Relaxed surfaces of HfTeSe (P21/m)

Miller indices refer to the conventional cell with roughly a = 6.7 Å, b = 3.9 Å, c = 6.5 Å, beta = 90.3°. A slab's termination, or an adsorbate's site, needn't be the most stable one. Unless it was free, the lattice is the bulk crystal's, which may come from another functional.

A (001) slab (4 Hf, 4 Se and 4 Te atoms), relaxed in RPBE:
12
Lattice="3.8685 0 0 0 6.6919 0 0 0 25.2248" pbc="T T F"
Te 2.901 4.044 6.322
Se 0.967 0.734 6.613
Hf 2.901 1.774 8.155
Hf 0.967 5.229 8.171
Se 2.901 6.269 9.713
Te 0.967 2.959 10.004
Te 2.901 4.38 15.221
Se 0.967 1.071 15.511
Hf 2.901 2.11 17.053
Hf 0.967 5.565 17.07
Se 2.901 6.605 18.612
Te 0.967 3.295 18.903

A (001) slab with H added as an adsorbate (1 H, 8 Hf, 8 Se and 8 Te atoms), relaxed in RPBE with the first 12 atoms held:
25
Lattice="3.8685 6.6919 0 -3.8685 6.6919 0 0 0 25.2248" pbc="T T F"
Te -0.967 4.044 5.072
Te -0.967 10.736 5.072
Se -2.901 7.426 5.363
Se 0.967 7.426 5.363
Hf -0.967 1.774 6.905
Hf -2.901 5.229 6.921
Hf 0.967 5.229 6.921
Hf -0.967 8.466 6.905
Se -0.967 6.269 8.463
Se 2.901 6.269 8.463
Te 0.967 2.959 8.754
Te 0.967 9.651 8.754
Te -0.847 4.317 13.96
Te -0.848 11.016 14.004
Se -2.753 7.701 14.217
Se 1.056 7.701 14.219
Hf -0.848 2.024 15.731
Hf -2.777 5.54 15.791
Hf 1.078 5.54 15.794
Hf -0.849 8.728 15.816
Se 3.02 6.519 17.352
Se -0.85 6.57 17.383
H -0.85 9.698 17.573
Te 0.941 3.245 17.696
Te 1.23 9.938 17.693
